Relaxed structures: Li2MoTe4

Hydrostatic pressure was applied to Li2MoTe4. The atoms and the lattice relaxed at each pressure.

Li2MoTe4 (I-42m), relaxed in r2SCAN+rVV10 (VASP):
{"group": "I-42m", "cell": {"a": 6.455, "c": 10.94}, "sites": [["Li", "4c", 0, 0.5, 0], ["Mo", "2a", 0, 0, 0], ["Te", "8i", 0.2226, 0.2226, 0.8608]]}

Li2MoTe4 (I-42m), at 1 GPa, relaxed in r2SCAN+rVV10 (VASP):
{"group": "I-42m", "cell": {"a": 6.347, "c": 10.659}, "sites": [["Li", "4c", 0, 0.5, 0], ["Mo", "2a", 0, 0, 0], ["Te", "8i", 0.226, 0.226, 0.8571]]}

Li2MoTe4 (I-42m), at 1 GPa, relaxed in rev-vdW-DF2 (VASP):
{"group": "I-42m", "cell": {"a": 6.282, "c": 10.624}, "sites": [["Li", "4c", 0, 0.5, 0], ["Mo", "2a", 0, 0, 0], ["Te", "8i", 0.228, 0.228, 0.854]]}

Li2MoTe4 (I-42m), at 2 GPa, relaxed in r2SCAN+rVV10 (VASP):
{"group": "I-42m", "cell": {"a": 6.245, "c": 10.502}, "sites": [["Li", "4c", 0, 0.5, 0], ["Mo", "2a", 0, 0, 0], ["Te", "8i", 0.2292, 0.2292, 0.8549]]}

Li2MoTe4 (I-42m), at 2 GPa, relaxed in rev-vdW-DF2 (VASP):
{"group": "I-42m", "cell": {"a": 6.171, "c": 10.508}, "sites": [["Li", "4c", 0, 0.5, 0], ["Mo", "2a", 0, 0, 0], ["Te", "8i", 0.2316, 0.2316, 0.8521]]}

Li2MoTe4 (I-42m), at 3 GPa, relaxed in r2SCAN+rVV10 (VASP):
{"group": "I-42m", "cell": {"a": 6.14, "c": 10.436}, "sites": [["Li", "4c", 0, 0.5, 0], ["Mo", "2a", 0, 0, 0], ["Te", "8i", 0.2325, 0.2325, 0.8536]]}

Li2MoTe4 (I-42m), at 3 GPa, relaxed in rev-vdW-DF2 (VASP):
{"group": "I-42m", "cell": {"a": 6.071, "c": 10.45}, "sites": [["Li", "4c", 0, 0.5, 0], ["Mo", "2a", 0, 0, 0], ["Te", "8i", 0.2348, 0.2348, 0.8509]]}

Li2MoTe4 (I-42m), at 4 GPa, relaxed in r2SCAN+rVV10 (VASP):
{"group": "I-42m", "cell": {"a": 6.04, "c": 10.408}, "sites": [["Li", "4c", 0, 0.5, 0], ["Mo", "2a", 0, 0, 0], ["Te", "8i", 0.2359, 0.2359, 0.8529]]}

Li2MoTe4 (I-42m), at 4 GPa, relaxed in rev-vdW-DF2 (VASP):
{"group": "I-42m", "cell": {"a": 5.977, "c": 10.428}, "sites": [["Li", "4c", 0, 0.5, 0], ["Mo", "2a", 0, 0, 0], ["Te", "8i", 0.2378, 0.2378, 0.8501]]}
